Relaxed structures from a DFT study of an N dangling bond (backed by two Si) near the interface of Si2N2O on Si(001)

They can include metastable forms and reference structures, such as a clean host or a free molecule. Learned potentials proposed many of the starting structures, and made any amorphous part.

A periodic cell (H7N50O25Si161, charge -1), relaxed in r2SCAN:
243
Lattice="11.5491 0 0 0 11.5491 0 -0.0578 0.2343 28.0609" pbc="T T T"
O 7.363 7.465 0.1
N 11.334 0.228 0.168
N 3.509 3.341 0.367
Si 6.542 11.487 0.637
Si 9.506 3.904 0.717
Si 1.387 0.346 0.885
Si 5.107 3.697 0.926
Si 5.901 7.623 0.858
Si 1.377 7.773 0.908
Si 9.707 0.096 0.974
Si 10.488 7.804 0.992
Si 2.081 4.028 1.135
Si 1.905 9.817 2.036
Si 5.82 1.803 2.099
Si 9.635 5.865 2.078
Si 5.968 9.648 2.078
Si 9.533 2.057 2.25
Si 5.595 5.708 2.188
Si 9.765 9.674 2.246
Si 1.678 2.093 2.41
Si 1.93 5.983 2.365
Si 7.654 5.812 3.445
Si 3.908 9.757 3.37
Si 3.814 1.914 3.48
Si 7.629 1.985 3.586
Si 11.482 5.776 3.599
Si 7.788 9.618 3.557
Si 0.099 9.749 3.613
Si 11.366 2.04 3.741
Si 3.834 5.928 3.69
Si 3.835 0.043 4.881
Si 3.84 3.879 4.866
Si 7.678 3.934 4.893
Si 7.688 7.705 4.907
Si -0.009 7.767 4.916
Si 3.873 7.898 4.912
Si 7.704 11.578 4.906
Si 11.518 0.074 5.012
Si 11.482 3.946 5.048
Si 5.75 3.936 6.248
Si 1.933 0.069 6.294
Si 5.763 0.059 6.254
Si 1.935 3.893 6.27
Si 9.547 3.934 6.336
Si 1.931 7.786 6.271
Si 5.775 7.802 6.297
Si 9.609 7.751 6.295
Si 9.583 11.594 6.333
Si 5.767 2.008 7.608
Si 1.945 5.826 7.611
Si 5.741 5.841 7.636
Si 1.929 1.995 7.651
Si 9.586 1.993 7.666
Si 9.591 5.84 7.688
Si 1.905 9.698 7.657
Si 5.768 9.723 7.664
Si 9.582 9.675 7.685
Si -0.014 1.998 8.997
Si 3.853 2.021 8.995
Si 7.662 2.005 9.015
Si 0.016 5.8 8.982
Si 3.829 5.817 9.015
Si 7.655 5.833 9.029
Si -0.014 9.689 9.021
Si 3.836 9.713 9.021
Si 7.663 9.72 9.056
Si 0.01 7.721 10.324
Si 3.831 7.753 10.335
Si -0.012 0.092 10.366
Si 3.842 0.125 10.369
Si 7.665 0.117 10.411
Si 0 3.898 10.399
Si 3.824 3.903 10.419
Si 7.666 3.901 10.415
Si 7.649 7.763 10.362
Si 9.619 7.728 11.64
Si 9.619 0.104 11.731
Si 1.918 0.162 11.727
Si 5.726 7.723 11.713
Si 1.923 7.758 11.697
Si 5.732 0.126 11.777
Si 1.9 3.897 11.818
Si 5.74 3.88 11.797
Si 9.617 3.891 11.766
Si 1.911 9.741 12.96
Si 5.7 9.674 12.992
Si 9.629 9.654 12.954
Si 5.753 5.814 13.122
Si 1.928 5.871 13.119
Si 9.579 5.858 13.062
Si 9.66 1.979 13.183
Si 1.895 1.995 13.267
Si 5.725 2.008 13.261
Si 7.672 9.54 14.214
Si 3.778 9.697 14.346
Si 0.005 9.825 14.287
Si 11.497 5.989 14.392
Si 7.738 1.934 14.535
Si 3.856 5.8 14.517
Si 7.683 5.775 14.477
Si -0.029 2.038 14.697
Si 3.794 1.984 14.716
Si 7.66 11.363 15.604
Si 7.601 7.748 15.743
Si 3.781 7.802 15.728
Si -0.021 7.994 15.67
Si 7.823 3.885 15.91
Si 0.006 4.189 15.854
Si 3.802 11.439 15.919
Si 11.441 11.493 15.95
Si 3.812 4.003 16.094
Si 9.56 8.22 16.919
Si 5.848 10.693 16.915
Si 1.853 7.864 17.085
Si 5.652 8.174 17.078
Si 5.901 3.669 17.238
Si 9.366 11.119 17.179
Si 9.74 4.416 17.325
Si 1.803 4.642 17.336
Si 1.831 11.111 17.268
O 9.289 1.011 18
N 1.686 6.301 18.03
N 1.899 9.443 17.974
N 9.103 9.588 18.059
N 6.096 2.194 18.26
H 10.091 3.342 18.276
O 5.317 7.258 18.436
O 1.5 3.503 18.493
Si 9.77 6.576 18.472
N 1.941 0.669 18.603
N 6.321 4.698 18.623
Si 6.16 0.498 18.747
N 8.257 7.152 19.087
Si 1.739 2.21 19.436
Si 5.505 5.97 19.438
Si 8.862 1.462 19.494
Si 6.66 3.265 19.506
Si 8.294 8.846 19.492
N 4.86 11.21 19.613
Si 3.318 0.337 19.73
Si 1.117 6.546 19.693
N 11.017 7.026 19.652
Si 1.643 9.443 19.68
N 7.511 0.48 19.877
H 7.906 6.67 19.91
O 6.813 9.391 19.926
N 3.381 2.046 19.977
N 8.261 3.024 19.962
N 4.119 5.122 20.007
O 0.059 9.632 20.01
N 2.103 7.903 20.335
O 10.156 1.171 20.423
N 2.493 10.618 20.588
Si 4.139 3.387 20.707
Si 10.84 8.385 20.729
O 5.734 3.115 20.837
N 1.341 5.304 20.788
O 6.278 6.479 20.836
Si 5.524 10.026 20.782
N 0.816 2.489 20.945
N 9.22 8.763 20.955
Si 3.005 5.46 21.246
N 4.728 8.591 21.435
Si 7.499 0.344 21.606
Si 10.849 2.068 21.593
Si 8.44 3.27 21.693
O 10.059 3.504 21.779
Si 1.343 3.897 21.806
Si 3.079 8.122 21.807
N 3.056 3.874 21.885
N 6.039 11.15 22
H 7.706 4.449 22.122
Si 5.905 7.454 22.117
O -0.021 8.191 22.189
Si 2.419 10.764 22.269
N 8.729 10.969 22.334
N 8.101 1.762 22.459
N 3.058 6.574 22.515
Si 8.681 9.292 22.493
O 3.635 11.69 22.63
N 7.149 8.504 22.746
O 1.071 11.395 22.849
N 2.582 9.243 22.982
Si 5.125 0.427 23.211
N 10.771 1.421 23.213
Si 9.158 0.714 23.398
N 5.238 2.066 23.395
N 0.824 4.267 23.46
N 5.379 6.394 23.47
H 6.7 8.961 23.541
Si 11.103 8.07 23.753
Si 0.836 1.077 23.884
N 2.214 2.099 23.945
O 7.952 6.08 23.853
N 10.543 6.491 23.938
N 9.735 9.115 23.923
Si 3.775 5.96 23.993
Si 3.977 2.608 24.253
N 3.509 4.311 24.435
Si 11.333 5.102 24.45
Si 1.932 3.628 24.646
Si 6.533 5.984 24.61
Si 2.205 9.362 24.639
Si 9.211 5.938 24.815
N 5.393 11.349 24.792
N 0.881 8.227 24.854
N 8.539 11.567 24.901
N 9.878 4.351 25.023
H 1.812 10.702 24.953
H 5.176 10.409 25.095
O 6.581 4.511 25.264
Si 9.216 10.036 25.284
N 3.2 6.775 25.415
O 0.574 0.707 25.452
O 3.469 9.287 25.732
O 6.435 7.145 25.762
N 0.627 5.574 25.921
Si 1.506 6.994 25.887
Si 5.423 0.987 26.015
N 4.143 2.102 25.974
O 8.098 9.201 26.134
N 6.879 1.959 26.16
O 8.914 6.683 26.235
N 9.801 1.736 26.329
N 1.646 3.262 26.328
O 10.425 10.486 26.29
Si 8.262 0.982 26.357
Si 9.768 3.43 26.449
Si 10.985 0.476 26.537
Si 6.884 3.622 26.6
Si 7.704 7.711 26.596
Si 3.559 7.938 26.644
Si 2.959 2.447 27.128
Si 0.8 4.427 27.253
N 8.381 3.881 27.377
N 1.999 7.687 27.399
O 5.459 11.666 27.428
O 5.804 4.237 27.601
H 10.03 8.172 27.641
N 10.801 3.962 27.707
O 4.717 8.01 27.737
O 2.409 1.033 27.789
N 8.152 0.279 28

A periodic cell (H7N50O25Si161, charge -1), relaxed in r2SCAN:
243
Lattice="11.5491 0 0 0 11.5491 0 -0.0578 0.2343 28.0609" pbc="T T T"
O 7.372 7.477 0.094
N 11.328 0.245 0.157
N 3.488 3.41 0.459
Si 6.561 11.465 0.592
Si 9.486 3.916 0.711
Si 1.357 0.37 0.924
Si 5.107 3.734 0.945
Si 5.912 7.639 0.859
Si 1.369 7.804 0.923
Si 9.71 0.116 0.963
Si 10.482 7.822 0.999
Si 2.052 4.071 1.19
Si 5.804 1.797 2.059
Si 9.624 5.879 2.078
Si 5.973 9.662 2.075
Si 1.888 9.839 2.06
Si 9.519 2.07 2.25
Si 5.595 5.733 2.201
Si 9.76 9.696 2.248
Si 1.645 2.119 2.444
Si 1.906 6.026 2.396
Si 3.905 9.771 3.369
Si 3.805 1.922 3.465
Si 7.648 5.829 3.451
Si 7.602 1.984 3.567
Si 11.459 5.801 3.615
Si 7.784 9.63 3.561
Si 0.083 9.759 3.629
Si 3.827 5.949 3.695
Si 11.334 2.057 3.762
Si 7.692 0.041 4.904
Si 3.827 0.059 4.877
Si 3.83 3.887 4.854
Si 7.662 3.935 4.881
Si 7.682 7.719 4.912
Si 11.519 7.783 4.934
Si 3.865 7.915 4.916
Si 11.5 0.087 5.022
Si 11.463 3.964 5.058
Si 5.737 3.944 6.239
Si 1.923 0.079 6.29
Si 5.752 0.068 6.25
Si 9.565 0.053 6.337
Si 1.925 3.902 6.262
Si 9.524 3.944 6.337
Si 1.921 7.797 6.272
Si 5.766 7.814 6.298
Si 9.591 7.764 6.309
Si 1.919 2.004 7.646
Si 5.756 2.017 7.603
Si 1.936 5.833 7.605
Si 5.73 5.847 7.63
Si 9.572 2.003 7.666
Si 9.572 5.847 7.691
Si 1.894 9.709 7.654
Si 5.757 9.734 7.662
Si 9.565 9.687 7.692
Si 3.843 2.026 8.989
Si 7.648 2.01 9.013
Si 11.525 2.004 8.99
Si 0.004 5.804 8.974
Si 3.818 5.821 9.008
Si 7.638 5.839 9.028
Si 3.824 9.72 9.017
Si 11.524 9.698 9.017
Si 7.647 9.728 9.058
Si -0.001 7.726 10.313
Si 3.821 7.758 10.326
Si 3.833 0.129 10.364
Si 7.652 0.123 10.41
Si 11.526 0.097 10.36
Si -0.01 3.902 10.392
Si 3.814 3.907 10.412
Si 7.653 3.905 10.41
Si 7.633 7.769 10.358
Si 9.608 7.732 11.626
Si 9.609 0.104 11.724
Si 1.907 0.163 11.72
Si 5.711 7.726 11.709
Si 1.912 7.76 11.685
Si 5.721 0.125 11.776
Si 1.889 3.898 11.809
Si 5.728 3.88 11.791
Si 9.606 3.893 11.756
Si 9.62 9.653 12.945
Si 9.569 5.862 13.045
Si 1.902 9.739 12.95
Si 5.691 9.673 12.993
Si 5.741 5.814 13.113
Si 1.918 5.873 13.104
Si 9.651 1.979 13.171
Si 1.884 1.995 13.256
Si 5.715 2.008 13.254
Si 7.666 9.535 14.21
Si 3.765 9.694 14.342
Si -0.004 9.816 14.276
Si 11.487 5.989 14.371
Si 7.73 1.93 14.522
Si 3.843 5.798 14.504
Si 7.677 5.782 14.46
Si 3.782 1.978 14.705
Si 11.51 2.033 14.684
Si 7.652 11.361 15.596
Si 7.602 7.743 15.744
Si 3.775 7.796 15.719
Si -0.027 7.983 15.662
Si -0.009 4.188 15.827
Si 7.821 3.889 15.879
Si 3.789 11.438 15.914
Si 11.431 11.485 15.933
Si 3.792 3.997 16.077
Si 9.563 8.205 16.926
Si 5.839 10.693 16.904
Si 1.848 7.849 17.074
Si 5.645 8.178 17.066
Si 5.893 3.68 17.189
Si 9.362 11.108 17.165
Si 9.733 4.412 17.305
Si 1.779 4.632 17.314
Si 1.813 11.101 17.255
O 9.298 1.002 17.983
N 1.683 6.284 18.031
N 1.894 9.43 17.957
N 9.102 9.58 18.054
N 6.119 2.203 18.209
H 10.094 3.325 18.235
O 5.303 7.268 18.433
O 1.453 3.5 18.478
Si 9.774 6.558 18.482
N 1.909 0.661 18.596
N 6.32 4.717 18.577
Si 6.162 0.509 18.725
N 8.263 7.145 19.099
Si 1.711 2.206 19.412
Si 6.706 3.282 19.435
Si 5.514 5.978 19.417
Si 8.873 1.46 19.473
Si 8.3 8.846 19.491
N 4.855 11.227 19.599
Si 3.303 0.328 19.705
Si 1.134 6.514 19.7
N 11.024 6.964 19.686
Si 1.637 9.418 19.659
N 7.51 0.497 19.859
N 3.371 2.06 19.908
N 8.291 3.035 19.926
H 7.923 6.671 19.932
O 6.822 9.403 19.926
N 4.117 5.114 19.997
O 0.053 9.587 19.985
N 2.111 7.883 20.327
O 10.175 1.178 20.396
Si 4.177 3.389 20.568
N 2.479 10.601 20.561
O 5.757 3.136 20.743
Si 10.844 8.353 20.734
N 1.417 5.254 20.796
O 6.257 6.478 20.83
Si 5.528 10.047 20.776
N 0.837 2.488 20.96
N 9.23 8.757 20.952
Si 3.052 5.461 21.279
N 4.733 8.606 21.419
Si 7.492 0.354 21.591
Si 10.848 2.069 21.581
Si 8.448 3.28 21.665
O 10.07 3.514 21.754
Si 3.088 8.142 21.794
N 3.143 3.807 21.906
Si 1.328 3.891 21.851
N 6.027 11.176 21.988
H 7.712 4.465 22.079
Si 5.91 7.473 22.111
O -0.003 8.181 22.187
Si 2.407 10.771 22.242
N 8.727 10.98 22.312
N 8.102 1.776 22.434
O 3.607 0.193 22.529
N 3.08 6.592 22.512
Si 8.692 9.303 22.486
N 7.161 8.512 22.734
O 1.067 11.412 22.829
N 2.592 9.263 22.974
Si 5.084 0.53 23.143
N 5.172 2.18 23.139
N 10.761 1.427 23.192
Si 9.148 0.722 23.387
Si 3.773 2.917 23.41
N 0.881 4.277 23.505
N 5.388 6.431 23.474
H 6.733 8.925 23.565
Si 0.83 1.107 23.849
O 7.964 6.078 23.844
Si 11.114 8.069 23.754
N 2.209 2.149 23.862
N 10.563 6.49 23.942
N 9.75 9.126 23.906
Si 3.785 6.024 24.019
N 3.508 4.365 24.368
Si 11.366 5.109 24.474
Si 6.548 6.011 24.615
Si 2.204 9.383 24.636
N 5.336 11.516 24.724
Si 2.01 3.606 24.77
Si 9.225 5.934 24.809
N 0.897 8.229 24.848
H 1.779 10.716 24.938
N 8.536 11.571 24.886
N 9.901 4.355 25.021
H 5.258 10.544 24.983
O 6.57 4.552 25.28
Si 9.248 10.057 25.272
O 0.608 0.792 25.431
N 3.213 6.799 25.444
O 6.462 7.202 25.737
O 3.468 9.318 25.721
Si 1.512 7.012 25.911
Si 5.38 1.064 26.042
N 0.643 5.587 25.952
N 6.896 1.985 26.141
O 8.158 9.216 26.149
N 4.221 2.187 26.194
O 8.925 6.685 26.226
O 10.487 10.522 26.228
Si 8.261 1 26.343
N 9.808 1.748 26.302
N 1.673 3.268 26.402
Si 9.759 3.438 26.449
Si 11.013 0.517 26.518
Si 6.848 3.635 26.606
Si 7.732 7.73 26.596
Si 3.562 7.985 26.658
Si 3.015 2.46 27.221
Si 0.795 4.438 27.292
O 5.567 11.553 27.338
N 8.372 3.893 27.369
N 2.001 7.729 27.412
O 5.827 4.309 27.641
H 10.031 8.193 27.645
N 10.79 3.965 27.712
O 4.729 8.041 27.737
O 2.392 1.057 27.867
N 8.18 0.288 27.986

A periodic cell (H7N50O25Si161, charge +1), relaxed in r2SCAN:
243
Lattice="11.5491 0 0 0 11.5491 0 -0.0578 0.2343 28.0609" pbc="T T T"
O 7.357 7.466 0.099
N 11.325 0.23 0.171
N 3.494 3.344 0.37
Si 6.539 11.487 0.624
Si 9.496 3.906 0.704
Si 5.896 7.622 0.849
Si 1.378 0.347 0.879
Si 5.091 3.693 0.924
Si 1.37 7.772 0.899
Si 9.701 0.098 0.966
Si 10.478 7.806 0.989
Si 2.066 4.033 1.127
Si 1.897 9.813 2.044
Si 5.804 1.798 2.116
Si 9.627 5.864 2.081
Si 5.956 9.648 2.083
Si 5.595 5.707 2.195
Si 9.759 9.672 2.25
Si 9.525 2.064 2.253
Si 1.676 2.099 2.418
Si 1.922 5.985 2.368
Si 7.65 5.809 3.445
Si 3.899 9.759 3.369
Si 3.805 1.906 3.488
Si 7.622 1.98 3.586
Si 11.473 5.779 3.598
Si 7.779 9.622 3.553
Si 0.093 9.751 3.614
Si 11.36 2.036 3.74
Si 3.829 5.924 3.686
Si 3.829 3.878 4.877
Si 7.668 3.934 4.901
Si 7.683 7.704 4.907
Si 11.532 7.766 4.922
Si 3.864 7.895 4.914
Si 3.831 11.587 4.894
Si 7.697 11.575 4.915
Si 11.514 0.074 5.021
Si 11.477 3.949 5.053
Si 1.928 0.068 6.3
Si 5.758 0.059 6.26
Si 1.927 3.888 6.277
Si 5.743 3.93 6.252
Si 9.54 3.928 6.336
Si 1.924 7.784 6.271
Si 5.769 7.802 6.292
Si 9.6 7.753 6.294
Si 9.576 11.594 6.336
Si 5.758 2.004 7.617
Si 1.934 5.828 7.616
Si 5.734 5.842 7.636
Si 1.921 1.99 7.66
Si 9.579 1.991 7.672
Si 9.584 5.841 7.686
Si 1.9 9.694 7.66
Si 5.763 9.719 7.665
Si 9.577 9.675 7.687
Si 3.849 2.018 9
Si 7.655 2.003 9.019
Si 11.527 1.997 8.999
Si 0.004 5.797 8.981
Si 3.824 5.813 9.014
Si 7.648 5.827 9.025
Si 3.832 9.712 9.02
Si 11.528 9.689 9.02
Si 7.658 9.718 9.054
Si 0 7.722 10.319
Si 3.826 7.753 10.332
Si -0.019 0.089 10.364
Si 3.836 0.117 10.368
Si 7.659 0.112 10.41
Si -0.01 3.897 10.396
Si 3.814 3.901 10.417
Si 7.657 3.901 10.415
Si 7.646 7.762 10.357
Si 9.612 7.721 11.64
Si 9.614 0.101 11.731
Si 1.912 0.164 11.722
Si 5.723 7.717 11.711
Si 1.914 7.755 11.689
Si 5.728 0.123 11.778
Si 1.89 3.897 11.812
Si 5.731 3.878 11.796
Si 9.61 3.889 11.763
Si 1.902 9.739 12.945
Si 9.62 9.651 12.949
Si 5.696 9.67 12.99
Si 5.747 5.811 13.118
Si 1.919 5.869 13.109
Si 9.568 5.853 13.058
Si 9.649 1.98 13.176
Si 1.886 1.996 13.257
Si 5.715 2.003 13.255
Si 7.671 9.53 14.223
Si 3.764 9.693 14.341
Si 0.003 9.827 14.284
Si 11.492 5.986 14.389
Si 7.729 1.934 14.534
Si 3.844 5.799 14.511
Si 7.676 5.766 14.477
Si 3.782 1.987 14.713
Si 11.514 2.042 14.692
Si 7.64 11.365 15.597
Si 7.587 7.735 15.747
Si 3.77 7.8 15.718
Si 11.51 7.992 15.66
Si -0.007 4.188 15.848
Si 7.813 3.881 15.909
Si 3.794 11.439 15.904
Si 11.427 11.5 15.933
Si 3.803 4.002 16.086
Si 9.551 8.219 16.919
Si 5.831 10.689 16.917
Si 1.842 7.862 17.087
Si 5.635 8.169 17.08
Si 5.888 3.664 17.243
Si 9.355 11.117 17.185
Si 9.731 4.414 17.328
Si 1.792 4.645 17.339
Si 1.814 11.11 17.272
O 9.276 1.009 17.992
N 1.675 6.305 18.023
N 1.881 9.442 17.963
N 9.089 9.585 18.047
N 6.088 2.192 18.254
H 10.095 3.341 18.273
O 5.303 7.253 18.431
O 1.491 3.501 18.483
Si 9.761 6.572 18.479
N 1.931 0.669 18.594
N 6.311 4.696 18.618
Si 6.152 0.5 18.751
N 8.245 7.151 19.078
Si 1.729 2.21 19.435
Si 5.494 5.966 19.438
Si 8.855 1.461 19.493
Si 6.654 3.263 19.506
Si 8.281 8.842 19.495
N 11.008 7.023 19.649
N 4.85 11.205 19.604
Si 3.31 0.336 19.729
Si 1.108 6.546 19.698
Si 1.63 9.443 19.681
N 7.505 0.478 19.872
H 7.886 6.667 19.898
O 6.801 9.39 19.912
N 3.374 2.045 19.965
N 8.256 3.025 19.956
N 4.108 5.118 20.001
O 0.045 9.629 19.994
N 2.094 7.904 20.329
O 10.152 1.167 20.414
N 2.48 10.618 20.582
Si 4.131 3.383 20.703
Si 10.83 8.387 20.727
O 5.725 3.109 20.832
N 1.335 5.3 20.783
O 6.272 6.476 20.83
Si 5.515 10.022 20.779
N 0.809 2.486 20.938
N 9.21 8.761 20.951
Si 2.998 5.456 21.245
N 4.721 8.586 21.427
Si 7.491 0.342 21.603
Si 10.842 2.065 21.588
Si 8.436 3.272 21.69
O 10.055 3.502 21.772
Si 1.334 3.893 21.802
Si 3.073 8.12 21.806
N 3.049 3.869 21.881
N 6.03 11.149 21.992
H 7.7 4.451 22.116
Si 5.897 7.451 22.114
O -0.027 8.197 22.184
Si 2.413 10.764 22.265
N 8.721 10.967 22.331
N 8.096 1.761 22.451
N 3.048 6.573 22.511
Si 8.671 9.291 22.493
O 3.628 11.699 22.611
N 7.14 8.504 22.74
O 1.064 11.392 22.846
N 2.583 9.246 22.98
Si 5.116 0.424 23.206
N 10.765 1.419 23.209
Si 9.153 0.714 23.391
N 5.238 2.061 23.402
N 0.815 4.265 23.455
N 5.37 6.394 23.467
H 6.686 8.964 23.532
Si 11.097 8.073 23.75
Si 0.83 1.075 23.879
N 2.208 2.097 23.943
O 7.942 6.08 23.854
N 10.536 6.494 23.933
N 9.727 9.115 23.922
Si 3.767 5.958 23.99
Si 3.97 2.608 24.247
N 3.501 4.31 24.431
Si 11.324 5.103 24.44
Si 1.925 3.627 24.638
Si 6.523 5.985 24.609
Si 2.203 9.366 24.636
Si 9.204 5.943 24.811
N 5.38 11.343 24.788
N 0.875 8.234 24.85
H 1.821 10.71 24.949
N 8.535 11.566 24.898
N 9.87 4.353 25.019
H 5.164 10.403 25.092
O 6.565 4.513 25.268
Si 9.209 10.034 25.283
N 3.191 6.772 25.414
O 0.569 0.708 25.45
O 3.463 9.286 25.735
O 6.424 7.147 25.763
N 0.616 5.577 25.916
Si 1.496 6.997 25.878
Si 5.414 0.987 26.003
N 4.137 2.104 25.973
O 8.091 9.206 26.14
N 6.872 1.957 26.16
O 8.908 6.686 26.233
Si 8.256 0.984 26.343
N 9.794 1.738 26.335
N 1.637 3.263 26.325
O 10.413 10.487 26.298
Si 9.761 3.432 26.442
Si 10.977 0.476 26.529
Si 6.875 3.621 26.595
Si 7.697 7.713 26.59
Si 3.553 7.934 26.639
Si 2.95 2.449 27.118
Si 0.79 4.431 27.24
N 8.373 3.882 27.374
N 1.989 7.686 27.397
O 5.451 11.671 27.427
O 5.8 4.223 27.61
H 10.015 8.172 27.64
N 10.794 3.962 27.706
O 4.703 8.002 27.743
O 2.404 1.04 27.798
N 8.147 0.282 28.005

A periodic cell (H7N50O25Si161, net moment 1 μB), relaxed in r2SCAN:
243
Lattice="11.5491 0 0 0 11.5491 0 -0.0578 0.2343 28.0609" pbc="T T T"
O 7.36 7.468 0.098
N 11.33 0.233 0.169
N 3.502 3.346 0.368
Si 6.542 11.491 0.63
Si 9.502 3.908 0.709
Si 1.383 0.35 0.881
Si 5.1 3.698 0.925
Si 5.899 7.626 0.853
Si 1.375 7.776 0.903
Si 9.705 0.101 0.97
Si 10.484 7.809 0.99
Si 2.074 4.034 1.13
Si 1.902 9.818 2.039
Si 5.813 1.803 2.107
Si 9.632 5.868 2.079
Si 5.963 9.651 2.079
Si 5.595 5.711 2.191
Si 9.763 9.677 2.247
Si 9.53 2.064 2.251
Si 1.678 2.099 2.413
Si 1.927 5.987 2.366
Si 7.653 5.814 3.444
Si 3.905 9.761 3.369
Si 3.81 1.913 3.483
Si 7.626 1.986 3.586
Si 11.479 5.781 3.598
Si 7.785 9.623 3.554
Si 0.097 9.753 3.613
Si 11.364 2.041 3.74
Si 3.833 5.93 3.688
Si 3.834 0.044 4.887
Si 3.835 3.882 4.871
Si 7.673 3.937 4.896
Si 7.687 7.708 4.906
Si 11.537 7.77 4.918
Si 3.869 7.9 4.913
Si 7.701 11.58 4.91
Si 11.517 0.077 5.016
Si 11.48 3.951 5.05
Si 5.747 3.936 6.249
Si 1.931 0.071 6.296
Si 5.761 0.062 6.256
Si 1.932 3.894 6.273
Si 9.544 3.934 6.335
Si 1.928 7.788 6.271
Si 5.773 7.806 6.294
Si 9.605 7.755 6.294
Si 9.58 11.597 6.334
Si 5.763 2.009 7.612
Si 1.94 5.83 7.613
Si 5.738 5.845 7.635
Si 1.925 1.996 7.655
Si 9.583 1.996 7.668
Si 9.589 5.844 7.686
Si 1.903 9.699 7.658
Si 5.766 9.724 7.664
Si 9.58 9.678 7.685
Si -0.017 2.001 8.997
Si 3.852 2.023 8.997
Si 7.659 2.008 9.016
Si 0.011 5.801 8.981
Si 3.827 5.818 9.014
Si 7.652 5.833 9.026
Si -0.017 9.693 9.02
Si 3.835 9.716 9.02
Si 7.662 9.722 9.055
Si 0.006 7.725 10.321
Si 3.829 7.757 10.332
Si -0.015 0.094 10.364
Si 3.84 0.124 10.367
Si 7.663 0.118 10.41
Si -0.004 3.901 10.397
Si 3.82 3.905 10.417
Si 7.663 3.904 10.414
Si 7.648 7.766 10.358
Si 9.616 7.728 11.639
Si 9.617 0.106 11.73
Si 1.916 0.166 11.724
Si 5.725 7.723 11.711
Si 1.919 7.76 11.693
Si 5.731 0.128 11.777
Si 1.896 3.9 11.815
Si 5.736 3.882 11.795
Si 9.614 3.893 11.764
Si 1.907 9.743 12.951
Si 5.699 9.675 12.99
Si 9.625 9.656 12.95
Si 5.751 5.816 13.119
Si 1.924 5.873 13.113
Si 9.575 5.859 13.059
Si 9.656 1.983 13.179
Si 1.891 1.999 13.261
Si 5.721 2.009 13.257
Si 7.672 9.539 14.217
Si 3.772 9.698 14.343
Si 0.004 9.829 14.284
Si 11.495 5.991 14.39
Si 7.734 1.937 14.534
Si 3.851 5.803 14.513
Si 7.681 5.774 14.477
Si 3.789 1.989 14.714
Si 11.518 2.043 14.694
Si 7.651 11.367 15.6
Si 7.595 7.745 15.744
Si 3.776 7.804 15.722
Si -0.029 7.997 15.665
Si 0 4.192 15.85
Si 7.819 3.886 15.909
Si 3.799 11.442 15.911
Si 11.435 11.5 15.941
Si 3.808 4.006 16.09
Si 9.557 8.223 16.918
Si 5.841 10.694 16.915
Si 1.848 7.866 17.086
Si 5.644 8.175 17.078
Si 5.896 3.67 17.24
Si 9.361 11.122 17.181
Si 9.736 4.418 17.325
Si 1.798 4.647 17.337
Si 1.823 11.114 17.269
O 9.283 1.014 17.995
N 1.681 6.306 18.026
N 1.891 9.446 17.967
N 9.097 9.59 18.052
N 6.093 2.196 18.256
H 10.093 3.344 18.273
O 5.311 7.258 18.432
O 1.496 3.505 18.487
Si 9.765 6.578 18.475
N 1.937 0.672 18.598
N 6.317 4.7 18.62
Si 6.157 0.502 18.748
N 8.252 7.156 19.082
Si 1.735 2.213 19.435
Si 5.5 5.971 19.437
Si 8.859 1.464 19.493
Si 6.658 3.267 19.506
Si 8.288 8.848 19.493
N 11.013 7.027 19.65
N 4.856 11.211 19.608
Si 3.314 0.339 19.729
Si 1.113 6.549 19.695
Si 1.637 9.446 19.68
N 7.509 0.482 19.874
H 7.897 6.673 19.903
O 6.808 9.393 19.919
N 3.378 2.049 19.97
N 8.259 3.028 19.958
N 4.114 5.123 20.003
O 0.053 9.633 20.001
N 2.1 7.906 20.331
O 10.155 1.172 20.417
N 2.487 10.621 20.584
Si 4.136 3.388 20.704
Si 10.836 8.389 20.728
O 5.73 3.115 20.833
N 1.339 5.305 20.784
O 6.275 6.481 20.832
Si 5.521 10.027 20.78
N 0.814 2.491 20.941
N 9.216 8.766 20.953
Si 3.002 5.461 21.244
N 4.725 8.592 21.43
Si 7.496 0.346 21.604
Si 10.847 2.07 21.59
Si 8.438 3.274 21.691
O 10.058 3.506 21.775
Si 1.339 3.898 21.803
Si 3.077 8.124 21.806
N 3.053 3.875 21.882
N 6.035 11.153 21.995
H 7.703 4.453 22.118
Si 5.901 7.456 22.114
O -0.023 8.198 22.186
Si 2.417 10.767 22.266
N 8.726 10.971 22.332
N 8.099 1.764 22.455
N 3.054 6.577 22.512
Si 8.677 9.295 22.492
O 3.632 11.697 22.619
N 7.146 8.506 22.742
O 1.068 11.396 22.847
N 2.583 9.248 22.98
Si 5.122 0.429 23.207
N 10.769 1.423 23.21
Si 9.157 0.717 23.394
N 5.239 2.067 23.398
N 0.821 4.269 23.457
N 5.375 6.397 23.468
H 6.695 8.963 23.538
Si 11.101 8.075 23.751
Si 0.834 1.079 23.881
N 2.212 2.101 23.944
O 7.948 6.082 23.853
N 10.54 6.496 23.935
N 9.732 9.119 23.922
Si 3.772 5.962 23.991
Si 3.974 2.611 24.249
N 3.506 4.313 24.432
Si 11.329 5.106 24.444
Si 1.93 3.63 24.641
Si 6.529 5.987 24.608
Si 2.206 9.367 24.636
Si 9.209 5.944 24.812
N 5.387 11.349 24.789
N 0.879 8.234 24.852
H 1.819 10.71 24.949
N 8.538 11.57 24.899
N 9.875 4.355 25.02
H 5.174 10.409 25.092
O 6.572 4.515 25.266
Si 9.213 10.039 25.283
N 3.196 6.777 25.414
O 0.572 0.71 25.45
O 3.467 9.29 25.733
O 6.431 7.149 25.762
N 0.623 5.579 25.918
Si 1.501 6.999 25.882
Si 5.42 0.99 26.009
N 4.141 2.106 25.973
O 8.095 9.207 26.137
N 6.876 1.961 26.159
O 8.912 6.688 26.233
Si 8.26 0.986 26.35
N 9.799 1.74 26.332
N 1.643 3.266 26.326
O 10.419 10.49 26.294
Si 9.765 3.434 26.445
Si 10.982 0.479 26.532
Si 6.88 3.625 26.597
Si 7.701 7.715 26.593
Si 3.557 7.939 26.64
Si 2.956 2.451 27.123
Si 0.796 4.433 27.246
N 8.378 3.885 27.374
N 1.995 7.69 27.397
O 5.456 11.671 27.427
O 5.803 4.233 27.606
H 10.022 8.174 27.64
N 10.798 3.965 27.706
O 4.712 8.009 27.739
O 2.408 1.04 27.793
N 8.151 0.284 28.002
